Relaxed structures from a DFT study of Ta in place of Ga at the 180° domain wall on (10-10) in wurtzite GaN

They can include metastable forms and reference structures, such as a clean host or a free molecule. Learned potentials proposed many of the starting structures, and made any amorphous part.

The defect with the wall at one place (Ga107N108Ta, charge +2), relaxed in r2SCAN+rVV10:
216
Lattice="10.3488 0 0 0 9.5308 0 0.0003 1.5883 24.8542" pbc="T T T"
N 2.845 2.294 0.97
Ga 4.824 2.295 0.992
N 8.019 2.295 0.971
Ga 9.997 2.295 0.995
N 2.845 5.472 0.971
Ga 4.824 5.472 0.993
N 8.018 5.472 0.973
Ga 9.996 5.472 0.997
N 2.845 8.649 0.97
Ga 4.824 8.648 0.992
N 8.019 8.649 0.971
Ga 9.997 8.648 0.995
N 0.279 0.706 1.864
Ga 2.218 0.706 1.856
N 5.453 0.706 1.864
Ga 7.391 0.706 1.857
N 0.279 3.883 1.865
Ga 2.218 3.883 1.856
N 5.453 3.883 1.865
Ga 7.391 3.883 1.857
N 0.279 7.06 1.865
Ga 2.218 7.06 1.856
N 5.453 7.06 1.865
Ga 7.391 7.06 1.858
N 2.857 0.706 3.692
Ga 4.803 0.706 3.709
N 8.032 0.706 3.692
Ga 9.978 0.706 3.709
N 2.857 3.883 3.692
Ga 4.803 3.883 3.709
N 8.032 3.883 3.693
Ga 9.978 3.883 3.709
N 2.857 7.06 3.692
Ga 4.803 7.06 3.709
N 8.032 7.06 3.693
Ga 9.978 7.06 3.709
N 0.271 2.294 4.61
Ga 2.216 2.294 4.599
N 5.445 2.294 4.61
Ga 7.391 2.294 4.6
N 0.271 5.471 4.61
Ga 2.216 5.471 4.599
N 5.445 5.471 4.61
Ga 7.39 5.471 4.6
N 0.271 8.649 4.61
Ga 2.216 8.648 4.599
N 5.445 8.648 4.61
Ga 7.39 8.649 4.6
N 2.867 2.295 6.439
N 8.041 2.295 6.439
N 2.866 5.471 6.438
N 8.041 5.471 6.438
N 2.866 8.649 6.438
N 8.041 8.649 6.439
Ga 4.806 2.295 6.452
Ga 9.98 2.295 6.451
Ga 4.806 5.471 6.452
Ga 9.98 5.471 6.451
Ga 4.806 8.649 6.452
Ga 9.98 8.649 6.451
N 0.259 0.706 7.331
Ga 2.238 0.706 7.315
N 5.433 0.706 7.332
Ga 7.411 0.706 7.316
N 0.259 3.883 7.331
Ga 2.238 3.883 7.315
N 5.433 3.883 7.332
Ga 7.411 3.883 7.315
N 0.259 7.06 7.33
Ga 2.238 7.06 7.315
N 5.433 7.06 7.332
Ga 7.411 7.06 7.315
Ga 0.326 0.706 9.262
N 2.304 0.706 9.267
Ga 5.5 0.706 9.265
N 7.479 0.706 9.266
Ga 0.325 3.883 9.262
N 2.304 3.883 9.267
Ga 5.5 3.883 9.264
N 7.479 3.883 9.266
Ga 0.325 7.06 9.26
N 2.303 7.06 9.266
Ga 5.5 7.06 9.264
N 7.478 7.06 9.265
Ga 2.935 2.295 10.127
Ga 8.107 2.295 10.127
Ga 2.935 5.472 10.128
Ga 8.106 5.472 10.128
Ga 2.935 8.648 10.128
Ga 8.106 8.648 10.128
N 4.874 2.295 10.162
N 10.048 2.295 10.159
N 4.874 5.471 10.161
N 10.047 5.472 10.157
N 4.874 8.648 10.161
N 10.047 8.648 10.157
Ga 0.36 2.295 11.972
N 2.302 2.295 11.991
Ga 5.53 2.295 11.98
N 7.476 2.295 11.989
Ga 0.356 5.478 11.97
N 2.299 5.473 11.99
Ga 5.53 5.474 11.98
N 7.475 5.473 11.989
Ga 0.356 8.642 11.97
N 2.299 8.647 11.99
Ga 5.53 8.646 11.98
N 7.475 8.647 11.989
Ga 2.946 3.886 12.873
N 4.891 3.883 12.908
Ga 8.108 3.885 12.877
N 10.061 3.882 12.899
Ga 2.942 7.06 12.887
N 4.889 7.06 12.908
Ga 8.111 7.06 12.886
N 10.062 7.06 12.906
Ga 2.946 10.233 12.873
N 4.891 10.237 12.908
Ga 8.108 10.235 12.877
N 10.061 10.237 12.899
Ga 0.375 3.934 14.682
N 2.309 3.885 14.742
Ga 5.53 3.895 14.723
N 7.484 3.889 14.737
Ga 0.36 7.06 14.716
N 2.305 7.06 14.743
Ga 5.534 7.06 14.725
N 7.483 7.06 14.741
Ga 0.375 10.186 14.682
N 2.309 10.235 14.742
Ga 5.53 10.225 14.723
N 7.484 10.231 14.737
Ga 2.979 2.295 15.59
Ga 8.052 2.295 15.623
Ga 2.957 5.479 15.646
Ga 8.114 5.478 15.647
Ga 2.957 8.641 15.646
Ga 8.114 8.643 15.647
N 4.906 2.295 15.663
N 10.07 2.295 15.652
N 4.899 5.473 15.66
N 10.07 5.47 15.663
N 4.899 8.647 15.66
N 10.07 8.65 15.663
Ta 0.331 2.295 17.496
N 2.278 2.295 17.494
Ga 5.53 2.295 17.494
N 7.511 2.295 17.494
Ga 0.376 5.526 17.474
N 2.311 5.472 17.493
Ga 5.531 5.481 17.487
N 7.487 5.477 17.491
Ga 0.376 8.594 17.474
N 2.311 8.648 17.493
Ga 5.531 8.639 17.487
N 7.487 8.643 17.491
Ga 2.979 3.932 18.447
N 4.906 3.881 18.413
Ga 8.051 3.907 18.432
N 10.069 3.893 18.419
Ga 2.958 7.06 18.427
N 4.899 7.06 18.414
Ga 8.11 7.06 18.426
N 10.066 7.06 18.423
Ga 2.979 10.188 18.447
N 4.906 10.239 18.413
Ga 8.051 10.213 18.432
N 10.069 10.227 18.42
N 2.308 3.883 20.248
N 2.307 7.06 20.246
N 7.481 7.06 20.248
N 2.308 10.237 20.248
Ga 0.373 3.898 20.335
Ga 5.527 3.884 20.276
N 7.482 3.884 20.255
Ga 0.363 7.06 20.272
Ga 5.53 7.06 20.264
Ga 0.373 10.222 20.336
Ga 5.527 10.236 20.276
N 7.483 10.236 20.255
Ga 2.957 2.295 21.183
N 4.895 2.295 21.167
Ga 8.115 2.295 21.182
N 10.066 2.295 21.166
Ga 2.953 5.481 21.184
N 4.893 5.473 21.166
Ga 8.113 5.479 21.182
N 10.062 5.479 21.171
Ga 2.953 8.639 21.184
N 4.893 8.648 21.166
Ga 8.113 8.641 21.182
N 10.062 8.641 21.171
Ga 0.351 2.295 23.047
N 2.288 2.295 22.993
Ga 5.524 2.295 23.034
N 7.465 2.295 22.996
Ga 0.35 5.475 23.043
N 2.288 5.471 22.995
Ga 5.523 5.472 23.031
N 7.463 5.472 22.997
Ga 0.35 8.644 23.042
N 2.288 8.648 22.995
Ga 5.523 8.648 23.031
N 7.463 8.648 22.997
Ga 2.916 3.883 23.897
N 4.893 3.883 23.891
Ga 8.086 3.884 23.898
N 10.066 3.884 23.891
Ga 2.916 7.06 23.898
N 4.892 7.06 23.891
Ga 8.084 7.06 23.901
N 10.064 7.06 23.894
Ga 2.916 10.236 23.897
N 4.893 10.237 23.891
Ga 8.086 10.236 23.898
N 10.066 10.236 23.891

The defect with the wall at one place (Ga107N108Ta, charge +2), relaxed in r2SCAN+rVV10:
216
Lattice="10.3488 0 0 0 9.5308 0 0.0003 1.5883 24.8542" pbc="T T T"
N 2.865 2.294 0.969
Ga 4.844 2.294 0.968
N 8.04 2.294 0.97
Ga 10.019 2.294 0.964
N 2.865 5.471 0.97
Ga 4.843 5.471 0.969
N 8.04 5.471 0.971
Ga 10.018 5.471 0.966
N 2.865 8.648 0.97
Ga 4.843 8.648 0.969
N 8.04 8.648 0.971
Ga 10.018 8.648 0.966
Ga 2.237 0.706 1.832
Ga 7.409 0.706 1.832
Ga 2.237 3.882 1.832
Ga 7.409 3.881 1.832
Ga 2.236 7.059 1.832
Ga 7.408 7.059 1.831
N 0.297 0.706 1.861
N 5.47 0.706 1.865
N 0.297 3.882 1.861
N 5.47 3.882 1.865
N 0.296 7.059 1.863
N 5.469 7.059 1.865
N 2.869 0.707 3.693
Ga 4.814 0.708 3.684
N 8.044 0.707 3.694
Ga 9.987 0.712 3.674
N 2.869 3.881 3.693
Ga 4.814 3.88 3.684
N 8.044 3.881 3.694
Ga 9.987 3.876 3.674
N 2.868 7.059 3.693
Ga 4.813 7.059 3.684
N 8.041 7.059 3.695
Ga 9.983 7.059 3.676
N 0.281 2.294 4.61
Ga 2.232 2.294 4.59
N 5.454 2.294 4.612
Ga 7.401 2.294 4.591
N 0.283 5.471 4.603
Ga 2.235 5.469 4.581
N 5.452 5.471 4.611
Ga 7.397 5.468 4.577
N 0.283 8.647 4.603
Ga 2.235 8.65 4.581
N 5.452 8.648 4.612
Ga 7.397 8.651 4.577
N 2.86 2.294 6.446
Ga 4.81 2.294 6.429
N 8.038 2.294 6.448
Ga 9.983 2.294 6.42
Ga 9.969 5.42 6.386
N 2.859 5.465 6.441
Ga 4.813 5.459 6.427
N 8.034 5.469 6.446
N 8.035 8.65 6.446
N 2.859 8.654 6.441
Ga 4.813 8.659 6.427
Ga 9.969 8.699 6.386
Ga 2.291 7.059 7.327
Ga 7.365 7.06 7.295
N 0.274 0.704 7.367
Ga 2.229 0.711 7.352
N 5.445 0.707 7.364
Ga 7.386 0.713 7.35
N 0.274 3.884 7.367
Ga 2.229 3.877 7.352
N 5.445 3.881 7.364
Ga 7.386 3.875 7.35
N 0.273 7.059 7.356
N 5.438 7.059 7.367
N 2.857 0.711 9.195
Ga 4.813 0.715 9.191
N 8.033 0.705 9.197
Ga 9.968 0.76 9.178
Ga 9.968 3.828 9.178
N 2.857 3.877 9.195
Ga 4.813 3.873 9.191
N 8.033 3.882 9.197
N 2.833 7.059 9.198
Ga 4.813 7.059 9.198
N 8.066 7.06 9.198
Ta 10.012 7.059 9.2
N 0.278 2.294 10.127
Ga 2.234 2.294 10.13
N 5.445 2.294 10.118
Ga 7.386 2.294 10.131
Ga 2.293 5.447 10.137
N 0.275 5.461 10.124
N 5.438 5.473 10.117
N 5.438 8.646 10.117
N 0.275 8.658 10.124
Ga 2.292 8.671 10.137
Ga 7.365 5.422 10.152
Ga 7.365 8.697 10.152
N 2.864 2.294 11.952
Ga 4.814 2.294 11.968
N 8.037 2.294 11.95
Ga 9.981 2.294 11.976
N 2.862 5.47 11.96
Ga 4.817 5.469 11.98
N 8.037 5.471 11.952
Ga 9.972 5.456 12.04
N 2.862 8.649 11.959
Ga 4.817 8.649 11.98
N 8.037 8.648 11.952
Ga 9.972 8.663 12.04
N 0.283 3.875 12.876
Ga 2.231 3.875 12.887
N 5.452 3.881 12.87
Ga 7.391 3.873 12.888
N 0.279 7.059 12.87
Ga 2.229 7.059 12.886
N 5.45 7.059 12.872
Ga 7.388 7.059 12.888
N 0.283 10.244 12.876
Ga 2.231 10.244 12.887
N 5.452 10.237 12.87
Ga 7.391 10.245 12.888
N 2.882 3.882 14.702
Ga 4.822 3.881 14.735
N 8.057 3.882 14.7
Ga 9.995 3.878 14.747
N 2.88 7.059 14.7
Ga 4.821 7.059 14.738
N 8.056 7.059 14.698
N 2.882 10.236 14.702
Ga 4.822 10.237 14.735
N 8.057 10.236 14.7
Ga 9.995 10.24 14.747
Ga 9.994 7.059 14.751
N 0.281 2.294 15.599
Ga 2.26 2.294 15.605
N 5.452 2.294 15.595
Ga 7.429 2.294 15.603
N 0.279 5.47 15.595
Ga 2.259 5.47 15.603
N 5.451 5.471 15.595
Ga 7.428 5.47 15.601
N 0.279 8.649 15.595
Ga 2.259 8.649 15.603
N 5.451 8.648 15.595
Ga 7.428 8.648 15.602
N 2.326 2.294 17.532
N 7.5 2.294 17.529
N 2.325 5.471 17.53
N 7.5 5.471 17.529
N 2.325 8.648 17.53
N 7.5 8.648 17.529
Ga 0.348 2.294 17.555
Ga 5.52 2.294 17.551
Ga 0.348 5.47 17.554
Ga 5.52 5.471 17.551
Ga 0.348 8.648 17.553
Ga 5.52 8.648 17.551
Ga 2.953 3.883 18.416
N 4.892 3.882 18.423
Ga 8.127 3.882 18.415
N 10.066 3.882 18.423
Ga 2.953 7.059 18.416
N 4.892 7.059 18.423
Ga 8.126 7.059 18.415
N 10.066 7.059 18.422
Ga 2.953 10.236 18.416
N 4.892 10.236 18.423
Ga 8.127 10.236 18.415
N 10.066 10.236 18.423
Ga 0.367 3.882 20.268
N 2.313 3.882 20.252
Ga 5.541 3.882 20.267
N 7.487 3.882 20.251
Ga 0.367 7.059 20.267
N 2.312 7.059 20.251
Ga 5.541 7.059 20.267
N 7.487 7.059 20.251
Ga 0.367 10.236 20.268
N 2.313 10.236 20.252
Ga 5.541 10.236 20.267
N 7.487 10.236 20.251
Ga 2.954 2.294 21.158
N 4.9 2.294 21.168
Ga 8.128 2.294 21.158
N 10.074 2.294 21.168
Ga 2.954 5.471 21.158
N 4.9 5.471 21.168
Ga 8.128 5.471 21.158
N 10.074 5.471 21.168
Ga 2.954 8.648 21.159
N 4.9 8.648 21.169
Ga 8.128 8.648 21.158
N 10.074 8.648 21.168
Ga 0.364 2.294 23.009
N 2.303 2.294 22.997
Ga 5.538 2.294 23.01
N 7.478 2.294 22.997
Ga 0.364 5.471 23.009
N 2.303 5.471 22.997
Ga 5.538 5.471 23.01
N 7.478 5.471 22.997
Ga 0.364 8.648 23.009
N 2.303 8.648 22.997
Ga 5.538 8.648 23.01
N 7.478 8.648 22.997
Ga 2.932 3.882 23.873
N 4.911 3.882 23.89
Ga 8.106 3.882 23.873
N 10.085 3.882 23.888
Ga 2.932 7.059 23.874
N 4.911 7.059 23.891
Ga 8.106 7.059 23.874
N 10.085 7.059 23.889
Ga 2.932 10.236 23.874
N 4.911 10.236 23.89
Ga 8.106 10.236 23.874
N 10.085 10.236 23.889

The defect with the wall at one place (Ga107N108Ta, charge +2), relaxed in r2SCAN+rVV10:
216
Lattice="10.3488 0 0 0 9.5308 0 0.0003 1.5883 24.8542" pbc="T T T"
N 2.852 2.295 0.967
Ga 4.83 2.295 0.973
N 8.026 2.295 0.967
Ga 10.005 2.295 0.972
N 2.852 5.472 0.967
Ga 4.83 5.472 0.973
N 8.026 5.472 0.967
Ga 10.005 5.472 0.972
N 2.852 8.649 0.967
Ga 4.83 8.649 0.973
N 8.026 8.649 0.967
Ga 10.005 8.649 0.973
Ga 2.223 0.707 1.836
Ga 7.396 0.707 1.836
Ga 2.223 3.883 1.835
Ga 7.396 3.883 1.835
Ga 2.223 7.06 1.836
Ga 7.396 7.06 1.836
N 0.283 0.706 1.86
N 5.457 0.707 1.861
N 0.283 3.883 1.859
N 5.458 3.883 1.861
N 0.284 7.06 1.86
N 5.457 7.06 1.861
N 2.86 0.707 3.689
Ga 4.805 0.707 3.689
N 8.034 0.707 3.689
Ga 9.979 0.707 3.687
N 2.86 3.883 3.688
Ga 4.806 3.883 3.689
N 8.034 3.883 3.688
Ga 9.979 3.883 3.685
N 2.86 7.06 3.689
Ga 4.805 7.06 3.689
N 8.034 7.06 3.689
Ga 9.979 7.06 3.687
N 0.272 2.295 4.604
Ga 2.218 2.296 4.579
N 5.445 2.295 4.607
Ga 7.39 2.296 4.579
N 0.272 5.471 4.604
Ga 2.218 5.47 4.579
N 5.445 5.472 4.607
Ga 7.39 5.471 4.579
N 0.272 8.649 4.605
Ga 2.218 8.649 4.577
N 5.446 8.649 4.607
Ga 7.391 8.649 4.577
N 2.866 2.297 6.435
Ga 4.807 2.298 6.435
N 8.039 2.296 6.434
Ga 9.975 2.301 6.426
N 2.866 5.469 6.435
Ga 4.807 5.469 6.435
N 8.039 5.47 6.434
Ga 9.975 5.465 6.426
N 2.868 8.649 6.434
Ga 4.809 8.649 6.434
N 8.039 8.649 6.435
Ga 9.974 8.649 6.425
N 0.258 0.707 7.318
Ga 2.243 0.708 7.289
N 5.43 0.707 7.331
Ga 7.406 0.709 7.293
N 0.256 3.883 7.33
Ga 2.238 3.883 7.304
N 5.431 3.883 7.331
Ga 7.408 3.884 7.303
N 0.258 7.06 7.318
Ga 2.243 7.059 7.289
N 5.43 7.06 7.331
Ga 7.407 7.058 7.293
Ga 0.332 0.757 9.218
Ga 0.332 7.011 9.218
N 2.3 0.709 9.264
Ga 5.5 0.718 9.253
N 7.487 0.713 9.258
Ga 0.322 3.884 9.25
N 2.299 3.884 9.268
Ga 5.5 3.884 9.257
N 7.481 3.884 9.264
Ga 5.5 7.049 9.253
N 2.299 7.058 9.264
N 7.487 7.054 9.257
Ga 2.943 2.302 10.132
Ga 8.1 2.302 10.136
Ga 2.942 5.465 10.132
Ga 8.1 5.465 10.136
Ga 2.965 8.649 10.069
Ga 8.044 8.649 10.109
N 10.052 8.649 10.149
N 4.878 2.295 10.162
N 10.047 2.295 10.169
N 4.878 5.472 10.162
N 10.047 5.472 10.169
N 4.885 8.649 10.163
Ga 0.372 2.349 11.98
N 2.304 2.295 11.99
Ga 5.526 2.304 11.991
N 7.478 2.3 11.989
Ga 0.372 5.418 11.98
N 2.304 5.472 11.99
Ga 5.526 5.463 11.991
N 7.478 5.467 11.989
Ta 0.324 8.649 11.997
N 2.266 8.649 11.993
Ga 5.527 8.649 11.996
N 7.504 8.649 11.989
Ga 2.949 3.883 12.922
N 4.892 3.884 12.912
Ga 8.101 3.884 12.922
N 10.058 3.884 12.922
Ga 2.97 7.012 12.943
Ga 8.043 7.037 12.928
N 4.899 7.063 12.91
N 10.064 7.051 12.919
N 4.899 10.235 12.91
N 10.064 10.247 12.919
Ga 2.97 10.286 12.942
Ga 8.043 10.261 12.928
N 2.306 3.883 14.744
N 7.479 3.884 14.746
N 2.307 7.061 14.746
N 2.307 10.237 14.746
Ga 0.363 3.884 14.769
Ga 5.53 3.883 14.759
Ga 0.373 7.045 14.832
Ga 5.527 7.059 14.771
N 7.481 7.06 14.753
Ga 5.527 10.238 14.771
N 7.481 10.238 14.753
Ga 0.373 10.252 14.832
Ga 2.949 2.304 15.688
N 4.892 2.296 15.663
Ga 8.109 2.302 15.686
N 10.061 2.302 15.669
Ga 2.949 5.462 15.688
N 4.892 5.471 15.663
Ga 8.109 5.465 15.686
N 10.061 5.465 15.669
Ga 2.953 8.649 15.688
N 4.894 8.649 15.665
Ga 8.111 8.649 15.686
N 10.065 8.649 15.664
Ga 0.355 2.299 17.529
N 2.301 2.295 17.499
Ga 5.528 2.296 17.517
N 7.476 2.295 17.5
Ga 0.355 5.468 17.529
N 2.301 5.472 17.499
Ga 5.528 5.471 17.517
N 7.476 5.471 17.5
Ga 0.355 8.649 17.533
N 2.301 8.649 17.497
Ga 5.529 8.649 17.52
N 7.478 8.649 17.499
Ga 2.942 3.883 18.431
N 4.888 3.883 18.414
Ga 8.111 3.883 18.432
N 10.06 3.883 18.419
Ga 2.943 7.06 18.43
N 4.889 7.06 18.414
Ga 8.113 7.059 18.43
N 10.062 7.059 18.415
Ga 2.943 10.238 18.43
N 4.889 10.237 18.414
Ga 8.113 10.238 18.43
N 10.062 10.238 18.415
N 2.299 3.883 20.249
N 2.299 7.06 20.248
N 7.474 7.06 20.249
N 2.299 10.237 20.248
N 7.474 10.237 20.249
Ga 0.351 3.883 20.268
Ga 5.524 3.883 20.264
N 7.473 3.883 20.251
Ga 0.351 7.06 20.267
Ga 5.525 7.06 20.264
Ga 0.351 10.238 20.267
Ga 5.525 10.237 20.264
Ga 2.943 2.295 21.166
N 4.887 2.295 21.165
Ga 8.116 2.295 21.167
N 10.061 2.295 21.166
Ga 2.943 5.472 21.166
N 4.887 5.472 21.165
Ga 8.117 5.472 21.167
N 10.061 5.472 21.166
Ga 2.943 8.649 21.166
N 4.887 8.649 21.165
Ga 8.117 8.649 21.166
N 10.062 8.649 21.165
Ga 0.35 2.295 23.015
N 2.29 2.295 22.994
Ga 5.525 2.295 23.014
N 7.464 2.295 22.994
Ga 0.35 5.472 23.015
N 2.29 5.472 22.994
Ga 5.525 5.472 23.014
N 7.464 5.472 22.994
Ga 0.351 8.649 23.014
N 2.29 8.649 22.994
Ga 5.525 8.649 23.014
N 7.464 8.649 22.994
Ga 2.919 3.883 23.879
N 4.897 3.883 23.887
Ga 8.092 3.883 23.879
N 10.071 3.883 23.887
Ga 2.919 7.06 23.879
N 4.897 7.06 23.887
Ga 8.092 7.06 23.879
N 10.071 7.06 23.887
Ga 2.919 10.237 23.879
N 4.897 10.237 23.887
Ga 8.092 10.237 23.88
N 10.071 10.237 23.887

The defect with the wall at one place (Ga107N108Ta, charge +2), relaxed in r2SCAN+rVV10:
216
Lattice="10.3488 0 0 0 9.5308 0 0.0003 1.5883 24.8542" pbc="T T T"
N 2.852 2.295 0.969
Ga 4.83 2.295 0.973
N 8.026 2.295 0.967
Ga 10.005 2.295 0.971
N 2.852 5.472 0.969
Ga 4.83 5.472 0.973
N 8.026 5.472 0.967
Ga 10.005 5.472 0.971
N 2.852 8.649 0.969
Ga 4.83 8.649 0.973
N 8.026 8.649 0.967
Ga 10.004 8.649 0.972
Ga 2.223 0.706 1.838
Ga 7.397 0.707 1.837
Ga 2.224 3.883 1.838
Ga 7.397 3.883 1.837
Ga 2.224 7.06 1.838
Ga 7.397 7.06 1.837
N 0.284 0.706 1.859
N 5.458 0.706 1.861
N 0.284 3.883 1.858
N 5.458 3.883 1.861
N 0.284 7.06 1.86
N 5.458 7.06 1.861
N 2.86 0.706 3.691
Ga 4.805 0.707 3.688
N 8.034 0.707 3.689
Ga 9.978 0.707 3.684
N 2.861 3.883 3.691
Ga 4.806 3.883 3.687
N 8.035 3.883 3.688
Ga 9.979 3.883 3.682
N 2.86 7.06 3.691
Ga 4.805 7.06 3.688
N 8.034 7.06 3.689
Ga 9.978 7.06 3.684
N 0.275 2.295 4.602
Ga 2.223 2.295 4.587
N 5.447 2.295 4.607
Ga 7.395 2.296 4.585
N 0.274 5.471 4.602
Ga 2.223 5.471 4.587
N 5.447 5.472 4.607
Ga 7.395 5.471 4.585
N 0.273 8.649 4.604
Ga 2.222 8.649 4.586
N 5.446 8.649 4.607
Ga 7.394 8.649 4.584
N 2.859 2.296 6.443
Ga 4.808 2.298 6.428
N 8.033 2.296 6.438
Ga 9.979 2.302 6.415
N 2.859 5.471 6.443
Ga 4.808 5.469 6.428
N 8.033 5.471 6.438
Ga 9.979 5.464 6.415
N 2.856 8.649 6.443
Ga 4.806 8.649 6.427
N 8.03 8.649 6.439
Ga 9.975 8.649 6.418
N 0.273 0.707 7.347
Ga 2.218 0.709 7.321
Ga 7.38 0.709 7.319
Ga 2.215 3.883 7.332
Ga 7.388 3.883 7.33
N 0.273 7.06 7.347
Ga 2.218 7.057 7.321
Ga 7.38 7.058 7.319
N 5.437 0.706 7.36
N 0.269 3.883 7.358
N 5.444 3.883 7.358
N 5.437 7.06 7.36
Ga 9.952 0.764 9.135
Ga 9.952 7.003 9.135
N 2.86 0.708 9.195
Ga 4.819 0.711 9.189
N 8.034 0.71 9.178
N 2.868 3.883 9.186
Ga 4.811 3.883 9.185
N 8.041 3.883 9.185
Ga 9.976 3.883 9.18
N 2.86 7.058 9.195
Ga 4.819 7.055 9.189
N 8.034 7.056 9.178
Ga 2.284 8.649 10.021
Ga 7.408 8.649 10.04
N 0.263 2.294 10.086
Ga 2.248 2.304 10.065
N 5.429 2.296 10.086
Ga 7.405 2.3 10.059
N 0.263 5.472 10.086
Ga 2.248 5.462 10.065
N 5.429 5.471 10.086
Ga 7.405 5.466 10.059
N 0.205 8.649 10.065
N 5.433 8.649 10.089
N 2.307 2.296 12.019
Ga 5.502 2.303 12.018
N 7.489 2.3 12.01
Ga 0.339 2.35 12.013
Ga 0.339 5.416 12.013
N 2.307 5.47 12.02
Ga 5.502 5.464 12.018
N 7.489 5.467 12.01
Ta 0.305 8.648 11.999
N 2.26 8.648 12.045
Ga 5.524 8.649 12.017
N 7.552 8.648 11.998
Ga 2.948 3.883 12.916
N 4.882 3.883 12.917
Ga 8.098 3.883 12.912
N 10.044 3.883 12.933
Ga 2.969 7.007 12.945
Ga 8.055 7.035 12.918
N 10.066 7.04 12.918
N 4.891 7.068 12.91
N 4.891 10.229 12.91
Ga 2.969 10.289 12.945
Ga 8.055 10.262 12.918
N 10.066 10.257 12.918
N 2.307 3.883 14.746
N 7.479 3.883 14.745
N 7.484 7.06 14.747
N 7.485 10.237 14.747
Ga 0.366 3.883 14.778
Ga 5.534 3.883 14.766
Ga 0.378 7.044 14.834
N 2.31 7.059 14.751
Ga 5.533 7.06 14.775
N 2.31 10.238 14.751
Ga 5.533 10.238 14.775
Ga 0.378 10.253 14.834
Ga 2.949 2.305 15.689
N 4.893 2.295 15.662
Ga 8.109 2.302 15.682
N 10.062 2.301 15.671
Ga 2.949 5.461 15.689
N 4.893 5.472 15.662
Ga 8.109 5.465 15.682
N 10.062 5.465 15.671
Ga 2.954 8.649 15.689
N 4.896 8.649 15.664
Ga 8.112 8.649 15.681
N 10.067 8.649 15.661
Ga 0.356 2.299 17.531
N 2.302 2.295 17.501
Ga 5.529 2.295 17.518
N 7.477 2.295 17.499
Ga 0.356 5.468 17.531
N 2.302 5.471 17.501
Ga 5.529 5.471 17.518
N 7.477 5.472 17.499
Ga 0.356 8.648 17.532
N 2.302 8.649 17.498
Ga 5.531 8.648 17.521
N 7.479 8.649 17.497
Ga 2.942 3.883 18.433
N 4.889 3.883 18.414
Ga 8.111 3.883 18.431
N 10.06 3.883 18.419
Ga 2.943 7.06 18.431
N 4.889 7.06 18.414
Ga 8.114 7.059 18.429
N 10.063 7.059 18.415
Ga 2.943 10.238 18.431
N 4.889 10.237 18.414
Ga 8.114 10.238 18.429
N 10.063 10.237 18.415
N 2.299 7.06 20.25
N 7.474 7.06 20.249
N 2.299 10.237 20.25
N 7.474 10.237 20.249
Ga 0.35 3.883 20.269
N 2.299 3.883 20.251
Ga 5.524 3.883 20.264
N 7.473 3.883 20.25
Ga 0.35 7.06 20.267
Ga 5.525 7.06 20.264
Ga 0.35 10.237 20.267
Ga 5.525 10.237 20.264
Ga 2.942 2.294 21.168
N 4.887 2.295 21.165
Ga 8.116 2.295 21.166
N 10.061 2.294 21.166
Ga 2.942 5.472 21.168
N 4.887 5.472 21.165
Ga 8.116 5.472 21.166
N 10.061 5.472 21.166
Ga 2.943 8.649 21.167
N 4.887 8.649 21.165
Ga 8.116 8.649 21.166
N 10.061 8.649 21.165
Ga 0.35 2.294 23.015
N 2.289 2.295 22.995
Ga 5.524 2.295 23.014
N 7.463 2.294 22.994
Ga 0.35 5.472 23.015
N 2.289 5.472 22.995
Ga 5.524 5.472 23.014
N 7.463 5.472 22.994
Ga 0.35 8.649 23.014
N 2.289 8.649 22.995
Ga 5.524 8.649 23.014
N 7.463 8.649 22.994
Ga 2.917 3.883 23.881
N 4.896 3.883 23.887
Ga 8.091 3.883 23.879
N 10.07 3.883 23.886
Ga 2.918 7.06 23.881
N 4.896 7.06 23.887
Ga 8.091 7.06 23.879
N 10.07 7.06 23.886
Ga 2.917 10.237 23.881
N 4.896 10.237 23.887
Ga 8.091 10.237 23.88
N 10.07 10.237 23.887
